Relaxed surfaces of Ru3O3F8 (P4/mcc)

Miller indices refer to the conventional cell with roughly a = 7.6 Å, c = 7.3 Å. A slab's termination, or an adsorbate's site, needn't be the most stable one. Unless it was free, the lattice is the bulk crystal's, which may come from another functional.

A (100) slab (32 F, 12 O and 12 Ru atoms, net moment 1.3 μB), relaxed in r2SCAN with the first 24 atoms held:
56
Lattice="7.3153 0 0 0 7.594 0 0 0 29.608" pbc="T T F"
F 0 1.774 12.379
F 3.658 5.82 12.379
Ru 0 0 12.915
O 1.829 0 12.915
Ru 3.658 0 12.915
O 5.486 0 12.915
F 3.658 1.774 13.451
F 0 5.82 13.451
F 0 0.61 14.804
F 3.658 6.984 14.804
F 0 3.261 14.938
F 3.658 4.333 14.938
F 3.658 1.908 16.102
F 0 5.686 16.102
Ru 0 0 16.712
O 1.829 0 16.712
Ru 3.658 0 16.712
O 5.486 0 16.712
Ru 0 3.797 16.712
O 1.829 3.797 16.712
Ru 3.658 3.797 16.712
O 5.486 3.797 16.712
F 0 1.908 17.322
F 3.658 5.686 17.322
F 3.658 4.321 7.197
F 3.658 7.132 7.214
F 0 3.054 7.271
F 0 5.662 8.31
F 3.658 1.898 8.384
Ru 0 0.012 9.03
O 1.794 0.027 9.001
Ru 3.658 0.003 8.991
O 5.521 0.027 9.001
Ru 0 3.796 8.986
O 1.829 3.808 8.976
Ru 3.658 3.806 8.98
O 5.486 3.808 8.976
F 3.658 5.712 9.593
F 0 1.954 9.679
F 3.658 3.255 10.748
F 0 4.418 10.727
F 3.658 0.53 10.989
F 0 6.983 11.107
F 3.658 3.271 18.487
F 0 4.317 18.486
F 3.658 0.576 18.553
F 0 7.018 18.615
F 0 1.685 20.118
F 3.658 5.677 20.17
Ru 0 7.501 20.64
O 1.838 7.476 20.625
Ru 3.658 7.469 20.64
O 5.477 7.476 20.625
F 0 5.682 20.973
F 3.658 1.573 21.369
F 0 0.315 22.425

A (100) slab (32 F, 12 O and 12 Ru atoms, net moment 1.9 μB), relaxed in r2SCAN with the first 24 atoms held:
56
Lattice="7.3153 0 0 0 7.594 0 0 0 29.608" pbc="T T F"
F 0 1.774 12.379
F 3.658 5.82 12.379
Ru 0 0 12.915
O 1.829 0 12.915
Ru 3.658 0 12.915
O 5.486 0 12.915
F 3.658 1.774 13.451
F 0 5.82 13.451
F 0 0.61 14.804
F 3.658 6.984 14.804
F 0 3.261 14.938
F 3.658 4.333 14.938
F 3.658 1.908 16.102
F 0 5.686 16.102
Ru 0 0 16.712
O 1.829 0 16.712
Ru 3.658 0 16.712
O 5.486 0 16.712
Ru 0 3.797 16.712
O 1.829 3.797 16.712
Ru 3.658 3.797 16.712
O 5.486 3.797 16.712
F 0 1.908 17.322
F 3.658 5.686 17.322
F 3.658 4.332 7.207
F 3.658 7.135 7.223
F 0 3.062 7.273
F 0 5.662 8.309
F 3.658 1.906 8.397
Ru 0 0.014 9.028
O 1.793 0.029 8.998
Ru 3.658 0.006 8.993
O 5.522 0.029 8.998
Ru 0 3.8 8.99
O 1.828 3.812 8.983
Ru 3.658 3.811 8.989
O 5.487 3.812 8.983
F 3.658 5.715 9.598
F 0 1.959 9.68
F 0 4.421 10.731
F 3.658 3.259 10.756
F 3.658 0.524 10.984
F 0 6.984 11.109
F 3.658 3.272 18.487
F 0 4.318 18.487
F 3.658 0.578 18.557
F 0 7.03 18.625
F 0 1.675 20.175
F 3.658 5.669 20.191
O 1.803 7.465 20.631
Ru 3.658 7.473 20.618
O 5.512 7.465 20.631
Ru 0 7.483 20.652
F 0 5.663 20.957
F 3.658 1.605 21.286
F 0 0.268 22.446

A (211) slab (64 F, 24 O and 24 Ru atoms, net moment 1.5 μB), relaxed in r2SCAN with the first 42 atoms held:
112
Lattice="10.5443 0 0 0.3941 12.9883 0 0 0 26.6404" pbc="T T F"
O 1.663 3.04 11.345
O 6.935 3.04 11.345
O 7.132 9.534 11.345
F 7.818 0.632 11.797
F 4.306 2.689 11.844
F 9.564 2.678 11.836
F 2.493 0.512 11.876
Ru 0.394 4.108 12.115
Ru 5.666 4.108 12.115
Ru 5.863 10.602 12.115
F 1.768 5.539 12.395
F 7.027 5.528 12.387
F 3.515 7.584 12.434
F 8.84 7.704 12.355
O 4.397 5.177 12.885
O 9.67 5.177 12.885
O 4.594 11.671 12.885
F 7.141 11.287 13.27
F 5.424 9.155 13.401
F 2.048 11.428 13.371
F 10.75 9.118 13.539
Ru 3.129 6.245 13.656
Ru 8.401 6.245 13.656
Ru 3.326 12.739 13.656
F 6.052 3.373 13.772
F 4.209 1.063 13.94
F 0.833 3.336 13.911
F 9.661 1.203 14.041
O 1.663 0.82 14.426
O 1.86 7.314 14.426
O 7.132 7.314 14.426
F 2.743 4.906 14.877
F 4.489 6.952 14.916
F 9.775 6.963 14.924
F 7.962 4.787 14.956
Ru 0.394 1.888 15.196
Ru 0.591 8.382 15.196
Ru 5.863 8.382 15.196
F 3.765 11.978 15.435
F 1.952 9.802 15.467
F 7.237 9.813 15.475
F 8.984 11.858 15.514
F 2.219 2.376 6.828
F 6.858 10.003 6.807
F 10.223 0.68 7.229
F 4.929 0.99 7.484
Ru 2.335 3.962 7.664
O 0.971 5.047 7.667
F 3.629 5.255 7.703
F 0.423 7.686 7.667
Ru 8.207 10.763 7.772
O 7.339 12.319 8.016
F 9.101 5.893 8.194
O 2.149 12.226 8.159
F 4.809 11.383 8.303
F 9.976 11.329 8.459
F 8.376 8.989 8.728
Ru 0.197 6.351 8.91
Ru 0.576 12.942 8.868
Ru 5.903 12.953 8.926
F 3.503 3.076 9.102
F 2.607 9.787 9.098
F 1.347 1.532 9.3
F 8.647 3.248 9.319
F 6.638 1.508 9.425
Ru 3.201 11.474 9.462
F 1.901 6.561 9.619
O 3.779 0.31 9.823
O 9.364 0.765 9.772
O 9.966 7.48 10.112
F 7.326 7.113 10.244
F 10.541 4.831 10.294
F 1.536 11.908 10.44
F 5.252 4.832 10.457
Ru 2.872 1.928 10.558
Ru 8.2 1.961 10.58
Ru 8.507 8.488 10.616
F 4.434 10.257 10.768
F 6.371 11.969 10.751
F 9.647 9.938 10.879
O 9.683 2.987 15.993
O 4.602 9.429 15.971
O 9.842 9.437 16.012
F 1.686 2.609 16.306
F 7.111 2.642 16.368
F 10.498 0.532 16.566
Ru 8.603 10.526 16.726
Ru 8.353 3.963 16.764
F 0.968 7.642 16.845
Ru 3.328 10.436 16.786
F 6.394 7.521 16.892
F 9.46 5.409 17.1
F 4.357 5.682 17.409
O 7.193 11.739 17.366
O 6.86 4.982 17.452
O 1.96 11.481 17.455
F 8.063 9.338 18.042
F 9.842 11.305 17.969
F 2.992 9.127 18.058
F 4.625 11.202 18.085
Ru 0.979 12.708 18.334
F 1.986 0.915 18.378
F 8.636 3.247 18.425
Ru 5.852 6.136 18.412
Ru 6.308 12.133 18.833
F 4.797 0.56 19.057
O 5.194 7.517 19.056
F 7.44 6.486 19.349
F 7.309 0.141 19.52
F 5.368 4.931 19.689
O 0.415 12.565 19.86
O 6.358 10.947 20

A (100) slab (32 F, 12 O and 12 Ru atoms), relaxed in r2SCAN with the first 24 atoms held:
56
Lattice="7.3153 0 0 0 7.594 0 0 0 29.4739" pbc="T T F"
F 0 1.774 12.245
F 3.658 5.82 12.245
Ru 0 0 12.781
O 1.829 0 12.781
Ru 3.658 0 12.781
O 5.486 0 12.781
F 3.658 1.774 13.317
F 0 5.82 13.317
F 0 0.61 14.67
F 3.658 6.984 14.67
F 0 3.261 14.804
F 3.658 4.333 14.804
F 3.658 1.908 15.968
F 0 5.686 15.968
Ru 0 0 16.578
O 1.829 0 16.578
Ru 3.658 0 16.578
O 5.486 0 16.578
Ru 0 3.797 16.578
O 1.829 3.797 16.578
Ru 3.658 3.797 16.578
O 5.486 3.797 16.578
F 0 1.908 17.188
F 3.658 5.686 17.188
F 0 3.034 7.03
F 3.658 4.558 7.029
F 3.658 1.949 8.081
F 0 5.642 8.082
O 1.829 3.796 8.738
O 5.486 3.796 8.738
O 1.829 7.593 8.695
O 5.486 7.593 8.695
Ru 3.658 0.033 8.804
Ru 0 3.763 8.755
Ru 3.658 3.828 8.754
Ru 0 7.558 8.805
F 0 1.906 9.43
F 3.658 5.686 9.429
F 3.658 3.191 10.489
F 0 4.402 10.49
F 3.658 0.557 10.936
F 0 7.036 10.936
F 3.658 3.27 18.349
F 0 4.324 18.349
F 3.658 0.577 18.466
F 0 7.016 18.466
F 0 1.779 19.867
F 3.658 5.813 19.866
Ru 0 0.021 20.448
O 1.829 7.593 20.39
Ru 3.658 7.571 20.448
O 5.487 7.593 20.39
F 0 5.815 20.85
F 3.658 1.777 20.851
F 0 0.508 22.204
F 3.658 7.083 22.204

A (310) slab (80 F, 30 O and 30 Ru atoms, net moment 1.9 μB), relaxed in r2SCAN with the first 82 atoms held:
140
Lattice="7.3153 0 0 0 24.0144 0 0 0 29.3489" pbc="T T F"
F 3.658 5.454 11.411
F 3.658 17.594 11.445
F 3.658 1.75 11.516
Ru 0 3.602 11.464
O 1.829 3.602 11.464
Ru 3.658 3.602 11.464
O 5.486 3.602 11.464
F 3.658 13.625 11.483
Ru 0 15.609 11.464
O 1.829 15.609 11.464
Ru 3.658 15.609 11.464
O 5.486 15.609 11.464
F 3.658 20.393 11.88
F 3.658 8.352 12.013
F 0 19.236 12.266
F 0 7.336 12.352
F 0 2.089 12.533
F 0 14.01 12.639
F 0 10.004 12.689
Ru 0 12.007 12.664
O 1.829 12.007 12.664
Ru 3.658 12.007 12.664
O 5.486 12.007 12.664
F 0 21.926 12.796
F 0 16.679 12.977
F 0 4.778 13.063
F 3.658 15.662 13.316
F 3.658 3.621 13.449
F 3.658 10.39 13.846
F 3.658 22.265 13.813
F 3.658 6.42 13.884
Ru 0 8.405 13.865
O 1.829 8.405 13.865
Ru 3.658 8.405 13.865
O 5.486 8.405 13.865
F 3.658 18.56 13.918
Ru 0 20.412 13.865
O 1.829 20.412 13.865
Ru 3.658 20.412 13.865
O 5.486 20.412 13.865
F 3.658 13.189 14.282
F 3.658 1.148 14.414
F 0 12.032 14.667
F 0 0.131 14.753
F 0 18.899 14.935
F 0 6.806 15.041
F 0 2.8 15.091
Ru 0 4.803 15.066
O 1.829 4.803 15.066
Ru 3.658 4.803 15.066
O 5.486 4.803 15.066
F 0 14.721 15.197
F 0 9.474 15.379
F 0 21.588 15.464
F 3.658 8.458 15.718
F 3.658 20.431 15.85
F 3.658 3.186 16.248
F 3.658 15.06 16.214
Ru 0 1.201 16.267
O 1.829 1.201 16.267
Ru 3.658 1.201 16.267
O 5.486 1.201 16.267
F 3.658 11.356 16.319
Ru 0 13.208 16.267
O 1.829 13.208 16.267
Ru 3.658 13.208 16.267
O 5.486 13.208 16.267
F 3.658 23.23 16.286
F 3.658 5.985 16.683
F 3.658 17.958 16.816
F 0 4.828 17.069
F 0 16.941 17.155
F 0 11.694 17.336
F 0 23.616 17.442
F 0 19.61 17.492
Ru 0 21.613 17.467
O 1.829 21.613 17.467
Ru 3.658 21.613 17.467
O 5.486 21.613 17.467
F 0 7.517 17.599
F 0 2.27 17.78
F 0 14.384 17.866
F 3.658 0.255 6.985
F 0 23.942 7.103
F 0 21.183 7.157
O 1.801 1.796 8.109
Ru 3.658 1.814 8.132
O 5.514 1.796 8.109
Ru 0 1.538 8.305
F 0 18.956 8.401
Ru 0 22.478 8.478
O 1.845 22.559 8.648
O 5.471 22.559 8.648
F 3.658 18.037 8.681
F 3.658 20.581 8.75
Ru 3.658 22.57 8.911
F 3.658 0.445 9.465
F 3.658 3.433 9.457
F 0 3.023 9.58
F 3.658 15.488 9.616
F 0 0.2 9.711
F 0 14.559 9.936
F 0 21.147 10.022
Ru 3.658 19.135 10.168
Ru 0 19.19 10.215
O 1.855 19.189 10.25
O 5.46 19.189 10.25
F 0 17.204 10.29
F 0 5.236 10.576
F 3.658 22.346 10.719
F 0 11.915 10.823
F 3.658 10.972 11.149
F 3.658 1.242 18.118
F 3.658 13.236 18.093
F 3.658 20.021 18.633
Ru 0 6.072 18.687
Ru 0 17.939 18.707
Ru 3.658 17.945 18.667
O 1.837 17.997 18.666
O 5.478 17.997 18.666
O 1.789 5.737 18.832
O 5.526 5.737 18.832
F 3.658 16.126 18.783
Ru 3.658 5.717 18.865
F 3.658 3.866 18.981
F 3.658 7.555 19.121
F 3.658 22.722 19.059
F 0 21.703 19.405
F 0 16.466 19.777
F 0 19.082 20.168
F 0 6.956 20.286
F 0 0.452 20.352
F 3.658 18.142 20.501
F 3.658 0.74 21.3
Ru 0 22.86 21.29
O 1.823 22.901 21.346
Ru 3.658 22.896 21.268
O 5.492 22.901 21.346
F 3.658 21.053 21.464
F 0 21.397 22.425

A (310) slab (80 F, 30 O and 30 Ru atoms, net moment 1.3 μB), relaxed in r2SCAN with the first 82 atoms held:
140
Lattice="7.3153 0 0 0 24.0144 0 0 0 29.3489" pbc="T T F"
F 3.658 5.454 11.411
F 3.658 17.594 11.445
F 3.658 1.75 11.516
Ru 0 3.602 11.464
O 1.829 3.602 11.464
Ru 3.658 3.602 11.464
O 5.486 3.602 11.464
F 3.658 13.625 11.483
Ru 0 15.609 11.464
O 1.829 15.609 11.464
Ru 3.658 15.609 11.464
O 5.486 15.609 11.464
F 3.658 20.393 11.88
F 3.658 8.352 12.013
F 0 19.236 12.266
F 0 7.336 12.352
F 0 2.089 12.533
F 0 14.01 12.639
F 0 10.004 12.689
Ru 0 12.007 12.664
O 1.829 12.007 12.664
Ru 3.658 12.007 12.664
O 5.486 12.007 12.664
F 0 21.926 12.796
F 0 16.679 12.977
F 0 4.778 13.063
F 3.658 15.662 13.316
F 3.658 3.621 13.449
F 3.658 10.39 13.846
F 3.658 22.265 13.813
F 3.658 6.42 13.884
Ru 0 8.405 13.865
O 1.829 8.405 13.865
Ru 3.658 8.405 13.865
O 5.486 8.405 13.865
F 3.658 18.56 13.918
Ru 0 20.412 13.865
O 1.829 20.412 13.865
Ru 3.658 20.412 13.865
O 5.486 20.412 13.865
F 3.658 13.189 14.282
F 3.658 1.148 14.414
F 0 12.032 14.667
F 0 0.131 14.753
F 0 18.899 14.935
F 0 6.806 15.041
F 0 2.8 15.091
Ru 0 4.803 15.066
O 1.829 4.803 15.066
Ru 3.658 4.803 15.066
O 5.486 4.803 15.066
F 0 14.721 15.197
F 0 9.474 15.379
F 0 21.588 15.464
F 3.658 8.458 15.718
F 3.658 20.431 15.85
F 3.658 3.186 16.248
F 3.658 15.06 16.214
Ru 0 1.201 16.267
O 1.829 1.201 16.267
Ru 3.658 1.201 16.267
O 5.486 1.201 16.267
F 3.658 11.356 16.319
Ru 0 13.208 16.267
O 1.829 13.208 16.267
Ru 3.658 13.208 16.267
O 5.486 13.208 16.267
F 3.658 23.23 16.286
F 3.658 5.985 16.683
F 3.658 17.958 16.816
F 0 4.828 17.069
F 0 16.941 17.155
F 0 11.694 17.336
F 0 23.616 17.442
F 0 19.61 17.492
Ru 0 21.613 17.467
O 1.829 21.613 17.467
Ru 3.658 21.613 17.467
O 5.486 21.613 17.467
F 0 7.517 17.599
F 0 2.27 17.78
F 0 14.384 17.866
F 3.658 0.323 6.923
F 0 21.201 7.14
F 0 23.942 7.095
O 1.802 1.812 8.101
Ru 3.658 1.832 8.114
O 5.514 1.812 8.101
Ru 0 1.542 8.3
F 0 18.955 8.379
Ru 0 22.474 8.468
O 1.855 22.551 8.623
O 5.46 22.551 8.623
F 3.658 18.023 8.728
F 3.658 20.567 8.778
Ru 3.658 22.556 8.905
F 3.658 0.443 9.424
F 3.658 3.437 9.462
F 0 3.021 9.583
F 3.658 15.495 9.615
F 0 0.169 9.692
F 0 14.55 9.943
F 0 21.164 9.999
Ru 3.658 19.138 10.191
Ru 0 19.187 10.203
F 0 17.193 10.283
O 1.832 19.199 10.264
O 5.483 19.199 10.264
F 0 5.235 10.576
F 3.658 22.375 10.723
F 0 11.915 10.825
F 3.658 10.972 11.144
F 3.658 1.244 18.119
F 3.658 13.239 18.094
F 3.658 20.026 18.619
Ru 0 6.072 18.687
Ru 0 17.939 18.707
Ru 3.658 17.942 18.669
O 1.827 17.995 18.669
O 5.489 17.995 18.669
O 1.789 5.738 18.83
O 5.526 5.738 18.83
F 3.658 16.125 18.785
Ru 3.658 5.718 18.864
F 3.658 3.866 18.979
F 3.658 22.749 19.035
F 3.658 7.555 19.124
F 0 21.685 19.407
F 0 16.464 19.777
F 0 19.081 20.169
F 0 0.456 20.336
F 0 6.954 20.286
F 3.658 18.149 20.504
Ru 3.658 22.898 21.221
F 3.658 0.744 21.265
Ru 0 22.859 21.263
O 1.805 22.906 21.32
O 5.51 22.906 21.32
F 3.658 21.056 21.434
F 0 21.386 22.38

A (112) slab (64 F, 24 O and 24 Ru atoms), relaxed in r2SCAN with the first 42 atoms held:
112
Lattice="10.7396 0 0 0 12.9943 0 0 0 26.5119" pbc="T T F"
F 0.918 4.706 11.235
F 4.452 11.203 11.235
F 6.421 4.682 11.252
F 9.688 11.179 11.252
O 5.37 0.71 11.744
Ru 2.685 3.958 11.744
Ru 8.055 3.958 11.744
O 0 7.207 11.744
Ru 2.685 10.456 11.744
Ru 8.055 10.456 11.744
F 9.688 3.235 12.237
F 6.421 9.732 12.237
F 4.452 3.211 12.254
F 0.918 9.708 12.254
F 7.15 2.498 12.739
F 1.809 2.608 12.664
F 8.959 8.995 12.739
F 3.56 9.106 12.664
Ru 5.37 1.739 13.256
O 2.685 4.988 13.256
O 8.055 4.988 13.256
Ru 0 8.236 13.256
O 2.685 11.485 13.256
O 8.055 11.485 13.256
F 8.93 0.87 13.848
F 3.589 0.981 13.773
F 7.179 7.367 13.848
F 1.78 7.478 13.773
F 1.052 0.244 14.275
F 6.288 0.268 14.258
F 4.318 6.741 14.275
F 9.821 6.765 14.258
O 5.37 2.769 14.767
Ru 2.685 6.017 14.767
Ru 8.055 6.017 14.767
O 0 9.266 14.767
Ru 2.685 12.515 14.767
Ru 8.055 12.515 14.767
F 1.052 5.294 15.26
F 6.288 5.27 15.277
F 4.318 11.791 15.26
F 9.821 11.767 15.277
O 7.237 1.502 7.036
F 4.128 1.304 7.245
O 9.246 9.023 7.354
F 7.465 11.17 7.53
F 3.287 3.731 7.647
F 1.544 8.585 7.703
F 6.648 8.632 7.738
F 9.228 2.953 7.824
F 4.046 9.508 7.846
Ru 5.807 10.427 7.793
F 3.623 6.877 7.851
F 1.63 1.604 8.113
F 6.638 3.683 8.236
Ru 7.707 2.183 8.504
Ru 3.254 2.194 8.616
F 8.018 6.608 8.57
O 5.156 11.864 8.644
O 10.735 5.392 8.742
Ru 8.429 8.397 8.655
Ru 2.91 8.223 8.883
F 8.617 0.701 9.117
F 5.95 1.403 9.32
F 10.159 7.926 9.469
F 3.521 0.573 9.767
F 1.905 6.851 9.875
O 2.728 3.003 10.148
O 7.95 9.333 10.139
O 8.053 2.963 10.221
Ru 0.068 6.185 10.221
O 2.663 9.413 10.208
Ru 5.266 12.745 10.232
F 7.088 11.881 10.692
F 8.962 5.449 10.781
F 1.823 11.803 10.8
F 3.643 5.288 10.854
F 3.592 4.527 15.732
F 9.012 4.686 15.655
F 7.192 11.168 15.711
F 1.717 11.089 15.82
O 8.032 0.563 16.304
Ru 5.438 3.79 16.291
O 2.681 7.015 16.29
Ru 10.633 10.224 16.28
O 2.58 0.642 16.373
O 8.109 6.972 16.363
F 7.275 3.125 16.637
F 8.887 9.407 16.746
F 4.789 2.049 17.042
F 0.565 8.563 17.192
F 3.227 9.278 17.402
Ru 8.281 1.753 17.629
O 5.366 4.583 17.77
Ru 3.06 1.578 17.857
F 2.649 3.367 17.943
Ru 8.644 7.781 17.893
O 10.526 11.105 17.868
Ru 2.327 7.787 18.009
F 1.264 6.28 18.268
F 7.012 8.341 18.407
F 9.416 0.468 18.665
F 8.994 3.098 18.661
F 3.852 7.022 18.687
Ru 0.437 12.542 18.719
F 1.279 1.342 18.775
F 6.914 1.391 18.809
F 8.708 6.24 18.856
F 2.096 11.799 18.984
O 3.877 0.953 19.159
F 9.503 8.68 19.268
O 1.851 8.458 19.479

A (110) slab (32 F, 12 O and 12 Ru atoms), relaxed in r2SCAN with the first 20 atoms held:
56
Lattice="7.3153 0 0 0 10.7396 0 0 0 25.1596" pbc="T T F"
F 3.658 1.052 10.77
F 0 4.452 10.799
F 3.658 6.288 10.799
F 0 9.688 10.77
F 0 1.809 11.528
F 3.658 8.93 11.528
F 3.658 3.589 11.662
F 0 7.15 11.662
Ru 0 5.37 12.58
O 1.829 5.37 12.58
Ru 3.658 5.37 12.58
O 5.486 5.37 12.58
F 0 3.589 13.498
F 3.658 7.15 13.498
F 3.658 1.809 13.631
F 0 8.93 13.631
F 0 1.052 14.389
F 3.658 4.452 14.36
F 0 6.288 14.36
F 3.658 9.688 14.389
O 5.499 0.017 6.802
F 4.046 1.505 8.346
F 7.29 3.629 8.284
F 3.687 7.107 8.283
F 6.932 9.226 8.339
Ru 5.493 10.733 8.498
F 7.189 1.063 8.803
F 3.796 9.678 8.814
F 3.705 4.251 8.908
F 7.266 6.486 8.911
O 1.855 2.645 9.811
O 1.802 8.093 9.811
Ru 0.022 2.702 9.885
Ru 3.696 2.675 9.882
Ru 3.637 8.036 9.884
Ru 7.279 8.064 9.882
O 5.512 2.732 9.996
O 5.46 8.01 9.995
O 1.855 2.732 15.164
O 1.802 8.01 15.164
O 5.513 2.645 15.348
Ru 0.039 2.675 15.278
Ru 3.68 2.702 15.274
Ru 7.295 8.037 15.275
Ru 3.621 8.064 15.277
O 5.46 8.093 15.348
F 3.609 6.486 16.248
F 0.048 4.251 16.252
F 0.139 9.678 16.346
F 3.532 1.062 16.356
Ru 1.836 10.733 16.662
F 0.389 1.505 16.814
F 3.274 9.226 16.821
F 3.632 3.629 16.876
F 0.029 7.107 16.877
O 1.841 0.016 18.358

A (310) slab (80 F, 30 O and 30 Ru atoms, net moment 0.8 μB), relaxed in r2SCAN with the first 96 atoms held:
140
Lattice="7.3153 0 0 0 24.0144 0 0 0 30.2643" pbc="T T F"
F 3.658 5.454 11.411
F 3.658 17.594 11.445
F 3.658 1.75 11.516
Ru 0 3.602 11.464
O 1.829 3.602 11.464
Ru 3.658 3.602 11.464
O 5.486 3.602 11.464
F 3.658 13.625 11.483
Ru 0 15.609 11.464
O 1.829 15.609 11.464
Ru 3.658 15.609 11.464
O 5.486 15.609 11.464
F 3.658 20.393 11.88
F 3.658 8.352 12.013
F 0 19.236 12.266
F 0 7.336 12.352
F 0 2.089 12.533
F 0 14.01 12.639
F 0 10.004 12.689
Ru 0 12.007 12.664
O 1.829 12.007 12.664
Ru 3.658 12.007 12.664
O 5.486 12.007 12.664
F 0 21.926 12.796
F 0 16.679 12.977
F 0 4.778 13.063
F 3.658 15.662 13.316
F 3.658 3.621 13.449
F 3.658 10.39 13.846
F 3.658 22.265 13.813
F 3.658 6.42 13.884
Ru 0 8.405 13.865
O 1.829 8.405 13.865
Ru 3.658 8.405 13.865
O 5.486 8.405 13.865
F 3.658 18.56 13.918
Ru 0 20.412 13.865
O 1.829 20.412 13.865
Ru 3.658 20.412 13.865
O 5.486 20.412 13.865
F 3.658 13.189 14.282
F 3.658 1.148 14.414
F 0 12.032 14.667
F 0 0.131 14.753
F 0 18.899 14.935
F 0 6.806 15.041
F 0 2.8 15.091
Ru 0 4.803 15.066
O 1.829 4.803 15.066
Ru 3.658 4.803 15.066
O 5.486 4.803 15.066
F 0 14.721 15.197
F 0 9.474 15.379
F 0 21.588 15.464
F 3.658 8.458 15.718
F 3.658 20.431 15.85
F 3.658 3.186 16.248
F 3.658 15.06 16.214
Ru 0 1.201 16.267
O 1.829 1.201 16.267
Ru 3.658 1.201 16.267
O 5.486 1.201 16.267
F 3.658 11.356 16.319
Ru 0 13.208 16.267
O 1.829 13.208 16.267
Ru 3.658 13.208 16.267
O 5.486 13.208 16.267
F 3.658 23.23 16.286
F 3.658 5.985 16.683
F 3.658 17.958 16.816
F 0 4.828 17.069
F 0 16.941 17.155
F 0 11.694 17.336
F 0 23.616 17.442
F 0 19.61 17.492
Ru 0 21.613 17.467
O 1.829 21.613 17.467
Ru 3.658 21.613 17.467
O 5.486 21.613 17.467
F 0 7.517 17.599
F 0 2.27 17.78
F 0 14.384 17.866
F 3.658 1.253 18.119
F 3.658 13.227 18.251
F 3.658 7.856 18.615
F 3.658 19.996 18.649
F 3.658 4.151 18.721
Ru 0 6.004 18.668
O 1.829 6.004 18.668
Ru 3.658 6.004 18.668
O 5.486 6.004 18.668
F 3.658 16.026 18.687
Ru 0 18.011 18.668
O 1.829 18.011 18.668
Ru 3.658 18.011 18.668
O 5.486 18.011 18.668
F 0 23.732 7.229
F 3.658 23.83 7.248
F 0 20.56 8.004
O 1.822 1.668 8.156
O 5.493 1.668 8.156
Ru 3.658 1.763 8.198
Ru 0 1.419 8.327
F 3.658 20.575 8.5
Ru 0 22.333 8.767
O 1.814 22.453 8.755
O 5.501 22.453 8.755
Ru 3.658 22.546 8.855
F 3.658 3.442 9.453
F 0 2.945 9.588
F 3.658 15.669 9.586
F 3.658 0.248 9.659
F 0 0.124 9.752
F 0 14.38 10.039
O 1.84 19.116 9.974
Ru 3.658 19.118 10.037
O 5.475 19.116 9.974
Ru 0 19.184 10.099
F 0 17.139 10.204
F 0 21.201 10.355
F 0 5.216 10.538
F 3.658 22.069 10.593
F 3.658 22.756 19.078
F 0 21.714 19.439
F 0 4.425 19.62
F 0 16.556 19.766
F 0 0.374 20.039
F 0 19.175 20.106
F 0 7.012 20.19
F 3.658 6.054 20.495
F 3.658 18.152 20.502
F 3.658 0.661 20.933
Ru 3.658 22.847 21.145
Ru 0 22.892 21.13
O 1.858 22.85 21.08
O 5.457 22.85 21.08
F 3.658 21.002 21.188
F 0 21.305 22.068
F 0 23.899 22.646
F 3.658 22.966 22.964

A (210) slab (48 F, 18 O and 18 Ru atoms, net moment 1.8 μB), relaxed in r2SCAN with the first 32 atoms held:
84
Lattice="7.3153 0 0 0 16.9807 0 0 0 26.0093" pbc="T T F"
F 3.658 0.314 10.863
F 3.658 3.268 11.048
F 0 11.605 11.042
F 0 8.916 11.085
F 0 3.747 12.007
F 3.658 12.151 12.133
F 0 6.484 12.151
F 3.658 14.983 12.168
Ru 0 10.188 12.432
O 1.829 10.188 12.432
Ru 3.658 10.188 12.432
O 5.486 10.188 12.432
F 3.658 5.394 12.697
F 3.658 8.226 12.732
F 0 13.893 12.714
F 0 16.63 12.858
F 3.658 0.128 13.816
F 0 8.772 13.822
F 0 11.461 13.779
F 3.658 3.082 14.002
Ru 0 6.792 14.131
O 1.829 6.792 14.131
Ru 3.658 6.792 14.131
O 5.486 6.792 14.131
Ru 0 15.283 14.131
O 1.829 15.283 14.131
Ru 3.658 15.283 14.131
O 5.486 15.283 14.131
F 3.658 10.502 14.259
F 0 4.813 14.439
F 3.658 13.456 14.445
F 0 2.124 14.482
F 0 0.857 7.095
F 3.658 0.082 7.162
O 1.814 2.93 7.528
O 5.502 2.93 7.528
Ru 3.658 3.106 7.524
F 0 15.169 7.669
Ru 0 2.712 7.873
Ru 0 16.674 8.732
F 3.658 4.818 8.773
F 0 4.389 8.873
O 1.794 16.801 8.924
O 5.522 16.801 8.924
F 0 13.08 8.98
F 3.658 1.83 9.069
Ru 3.658 16.896 9.059
F 3.658 14.917 9.229
F 3.658 12.282 9.326
F 0 1.731 9.525
F 0 6.666 9.653
F 3.658 6.928 10.409
F 0 15.494 10.397
F 3.658 9.855 10.611
O 1.828 5.1 10.727
Ru 3.658 5.099 10.73
O 5.488 5.1 10.727
Ru 0 5.164 10.745
Ru 3.658 13.531 10.7
Ru 0 13.561 10.738
O 1.858 13.577 10.761
O 5.458 13.577 10.761
F 0 13.858 15.307
F 3.658 5.384 15.514
F 0 16.502 15.492
F 3.658 8.11 15.556
Ru 3.658 3.335 15.839
O 1.836 3.385 15.83
O 5.479 3.385 15.83
Ru 0 3.336 15.878
F 3.658 15.586 15.937
F 0 7.165 16.041
F 3.658 1.55 16.214
F 0 10.039 16.531
F 0 2.016 17.137
F 0 4.672 17.165
F 3.658 10.478 17.327
F 3.658 3.794 17.627
Ru 0 8.61 17.704
Ru 3.658 8.662 17.685
O 1.795 8.678 17.773
O 5.52 8.678 17.773
F 3.658 6.9 18.262
F 0 7.279 18.983
